Relaxed surfaces of Fe5Co (Cmmm)

Miller indices refer to the conventional cell with roughly a = 4.0 Å, b = 12.1 Å, c = 2.9 Å. A slab's termination, or an adsorbate's site, needn't be the most stable one. Unless it was free, the lattice is the bulk crystal's, which may come from another functional.

A (010) slab (2 Co and 10 Fe atoms, net moment 29.5 μB), relaxed in RPBE with the first 6 atoms held:
12
Lattice="2.8716 0 0 0 4.0702 0 0 0 24.3427" pbc="T T F"
Fe 0 0 5.8
Co 1.436 2.035 5.887
Fe 1.436 0 7.842
Fe 0 2.035 7.833
Fe 0 0 9.909
Fe 1.436 2.035 9.891
Co 1.436 0 11.929
Fe 0 2.035 11.928
Fe 0 0 13.958
Fe 1.436 2.035 13.976
Fe 1.436 0 15.99
Fe 0 2.035 15.991

A (010) slab with H added as an adsorbate (8 Co, 40 Fe and 1 H atoms, net moment 117.1 μB), relaxed in RPBE with the first 24 atoms held:
49
Lattice="5.7431 4.0702 0 -5.7431 4.0702 0 0 0 24.3427" pbc="T T F"
Fe 0 0 5.8
Fe -2.872 4.07 5.8
Fe 0 4.07 5.8
Fe 2.872 4.07 5.8
Co -1.436 2.035 5.887
Co 1.436 2.035 5.887
Co -1.436 6.105 5.887
Co 1.436 6.105 5.887
Fe -2.872 2.035 7.833
Fe 0 2.035 7.833
Fe 2.872 2.035 7.833
Fe -4.307 4.07 7.842
Fe -1.436 4.07 7.842
Fe 1.436 4.07 7.842
Fe 4.307 4.07 7.842
Fe 0 6.105 7.833
Fe 0 0 9.909
Fe -1.436 2.035 9.891
Fe 1.436 2.035 9.891
Fe -2.872 4.07 9.909
Fe 0 4.07 9.909
Fe 2.872 4.07 9.909
Fe -1.436 6.105 9.891
Fe 1.436 6.105 9.891
Fe 0.002 2.033 11.924
Co -4.307 4.068 11.927
Co -1.436 4.07 11.927
Co 1.435 4.068 11.927
Co 4.307 4.068 11.927
Fe -2.872 6.103 11.926
Fe 0.001 6.103 11.926
Fe 2.87 6.104 11.924
Fe -1.436 2.033 13.963
Fe 1.429 2.033 13.982
Fe -2.873 4.071 13.957
Fe 0.001 4.071 13.957
Fe 2.871 4.064 13.953
Fe -1.436 6.103 13.976
Fe 1.443 6.104 13.982
Fe 0.001 8.134 13.953
Fe -2.864 2.03 15.999
Fe -0.007 2.03 15.999
Fe 2.865 2.035 15.985
Fe -4.308 4.059 15.986
Fe -1.436 4.09 15.985
Fe 1.437 4.059 15.986
Fe 4.307 4.062 15.984
Fe 0.007 6.105 15.985
H -1.436 1.498 16.96

A (010) slab with H added as an adsorbate (8 Co, 40 Fe and 1 H atoms, net moment 117.3 μB), relaxed in RPBE with the first 24 atoms held:
49
Lattice="5.7431 4.0702 0 -5.7431 4.0702 0 0 0 24.3427" pbc="T T F"
Fe -2.872 2.035 5.847
Fe 0 2.035 5.847
Fe 2.872 2.035 5.847
Fe -4.307 4.07 5.845
Fe -1.436 4.07 5.845
Fe 1.436 4.07 5.845
Fe 4.307 4.07 5.845
Fe 0 6.105 5.847
Fe 0 0 7.879
Fe -1.436 2.035 7.862
Fe 1.436 2.035 7.862
Fe -2.872 4.07 7.879
Fe 0 4.07 7.879
Fe 2.872 4.07 7.879
Fe -1.436 6.105 7.862
Fe 1.436 6.105 7.862
Fe -2.872 2.035 9.909
Fe 0 2.035 9.909
Fe 2.872 2.035 9.909
Co -4.307 4.07 9.909
Co -1.436 4.07 9.909
Co 1.436 4.07 9.909
Co 4.307 4.07 9.909
Fe 0 6.105 9.909
Fe -0.001 0.001 11.927
Fe -1.436 2.035 11.94
Fe 1.436 2.035 11.944
Fe -2.871 4.071 11.927
Fe 0 4.071 11.93
Fe 2.872 4.071 11.93
Fe -1.435 6.105 11.94
Fe 1.436 6.104 11.94
Fe -0.001 2.04 14
Fe 2.872 2.04 14
Fe -4.307 4.071 13.982
Fe -1.442 4.068 13.995
Fe 1.436 4.065 13.993
Fe 4.314 4.068 13.995
Fe 0.001 6.101 13.998
Fe 2.871 6.101 13.998
Co -1.448 2.039 15.94
Co -1.424 6.11 15.94
Co 1.436 6.081 15.943
Co 1.436 2.033 15.975
Fe -2.868 4.069 16.046
Fe -0.007 4.061 16.03
Fe 2.879 4.061 16.03
Fe 5.74 4.069 16.046
H -4.307 4.72 16.994

A (010) slab with H added as an adsorbate (8 Co, 40 Fe and 1 H atoms, net moment 117.2 μB), relaxed in RPBE with the first 24 atoms held:
49
Lattice="5.7431 4.0702 0 -5.7431 4.0702 0 0 0 24.3427" pbc="T T F"
Fe -2.872 2.035 5.847
Fe 0 2.035 5.847
Fe 2.872 2.035 5.847
Fe -4.307 4.07 5.845
Fe -1.436 4.07 5.845
Fe 1.436 4.07 5.845
Fe 4.307 4.07 5.845
Fe 0 6.105 5.847
Fe 0 0 7.879
Fe -1.436 2.035 7.862
Fe 1.436 2.035 7.862
Fe -2.872 4.07 7.879
Fe 0 4.07 7.879
Fe 2.872 4.07 7.879
Fe -1.436 6.105 7.862
Fe 1.436 6.105 7.862
Fe -2.872 2.035 9.909
Fe 0 2.035 9.909
Fe 2.872 2.035 9.909
Co -4.307 4.07 9.909
Co -1.436 4.07 9.909
Co 1.436 4.07 9.909
Co 4.307 4.07 9.909
Fe 0 6.105 9.909
Fe 0 0 11.928
Fe -1.433 2.035 11.94
Fe 1.435 2.035 11.943
Fe -2.872 4.07 11.93
Fe 0 4.07 11.928
Fe 2.872 4.069 11.929
Fe -1.435 6.105 11.943
Fe 1.433 6.105 11.94
Fe -0.004 2.033 14.007
Fe 2.872 2.035 14.005
Fe -4.308 4.073 13.991
Fe -1.435 4.073 13.991
Fe 1.435 4.068 13.991
Fe 4.308 4.068 13.991
Fe 0.004 6.104 14.007
Fe 2.872 6.104 13.98
Co 1.428 2.035 15.946
Co -1.428 6.105 15.946
Fe -0.007 0.011 16.041
Co -1.448 2.041 15.958
Fe 2.872 4.048 16.045
Fe 0.007 4.081 16.041
Co 1.448 6.111 15.958
Fe -2.872 4.084 16.051
H -2.872 2.448 16.916

A (010) slab with N added as an adsorbate (8 Co, 40 Fe and 1 N atoms, net moment 115.5 μB), relaxed in RPBE with the first 24 atoms held:
49
Lattice="5.7431 4.0702 0 -5.7431 4.0702 0 0 0 24.3427" pbc="T T F"
Fe 0 0 5.8
Fe -2.872 4.07 5.8
Fe 0 4.07 5.8
Fe 2.872 4.07 5.8
Co -1.436 2.035 5.887
Co 1.436 2.035 5.887
Co -1.436 6.105 5.887
Co 1.436 6.105 5.887
Fe -2.872 2.035 7.833
Fe 0 2.035 7.833
Fe 2.872 2.035 7.833
Fe -4.307 4.07 7.842
Fe -1.436 4.07 7.842
Fe 1.436 4.07 7.842
Fe 4.307 4.07 7.842
Fe 0 6.105 7.833
Fe 0 0 9.909
Fe -1.436 2.035 9.891
Fe 1.436 2.035 9.891
Fe -2.872 4.07 9.909
Fe 0 4.07 9.909
Fe 2.872 4.07 9.909
Fe -1.436 6.105 9.891
Fe 1.436 6.105 9.891
Fe -2.872 2.036 11.931
Fe 0.001 2.036 11.931
Co -4.307 4.071 11.93
Co -1.436 4.07 11.933
Co 1.436 4.071 11.93
Co 4.307 4.071 11.933
Fe -2.864 6.106 11.919
Fe -0.008 6.106 11.919
Fe -0.003 0.011 13.969
Fe -1.436 2.036 13.967
Fe 1.473 2.036 13.958
Fe -2.868 4.062 13.97
Fe -0.003 4.062 13.97
Fe 2.874 4.081 13.969
Fe -1.436 6.107 13.988
Fe 1.399 6.106 13.958
Fe 0.214 2.037 15.971
Fe -1.436 3.97 16.045
Fe -4.307 4.072 15.995
Fe 1.436 4.072 15.995
Fe 4.307 4.172 16.043
Fe -2.814 6.107 16.011
Fe -0.058 6.107 16.011
Fe 2.658 6.107 15.971
N -1.436 2.036 16.635

A (010) slab (8 Co and 40 Fe atoms, net moment 117.5 μB), relaxed in RPBE with the first 24 atoms held:
48
Lattice="5.7431 4.0702 0 -5.7431 4.0702 0 0 0 24.3427" pbc="T T F"
Fe 0 0 5.8
Fe -2.872 4.07 5.8
Fe 0 4.07 5.8
Fe 2.872 4.07 5.8
Co -1.436 2.035 5.887
Co 1.436 2.035 5.887
Co -1.436 6.105 5.887
Co 1.436 6.105 5.887
Fe -2.872 2.035 7.833
Fe 0 2.035 7.833
Fe 2.872 2.035 7.833
Fe -4.307 4.07 7.842
Fe -1.436 4.07 7.842
Fe 1.436 4.07 7.842
Fe 4.307 4.07 7.842
Fe 0 6.105 7.833
Fe 0 0 9.909
Fe -1.436 2.035 9.891
Fe 1.436 2.035 9.891
Fe -2.872 4.07 9.909
Fe 0 4.07 9.909
Fe 2.872 4.07 9.909
Fe -1.436 6.105 9.891
Fe 1.436 6.105 9.891
Fe -2.872 2.036 11.924
Fe 0 2.036 11.924
Fe 2.872 2.036 11.924
Co -4.307 4.071 11.926
Co -1.436 4.071 11.927
Co 1.436 4.071 11.926
Co 4.307 4.071 11.927
Fe 0 6.106 11.924
Fe 0 0.002 13.955
Fe -1.436 2.036 13.972
Fe 1.437 2.036 13.972
Fe -2.871 4.071 13.955
Fe -0.001 4.071 13.955
Fe 2.872 4.072 13.955
Fe -1.436 6.107 13.972
Fe 1.435 6.106 13.972
Fe -2.872 2.037 15.985
Fe 0.001 2.037 15.985
Fe 2.872 2.036 15.985
Fe -4.307 4.072 15.985
Fe -1.436 4.069 15.988
Fe 1.436 4.072 15.985
Fe 4.307 4.073 15.986
Fe 0 6.107 15.985
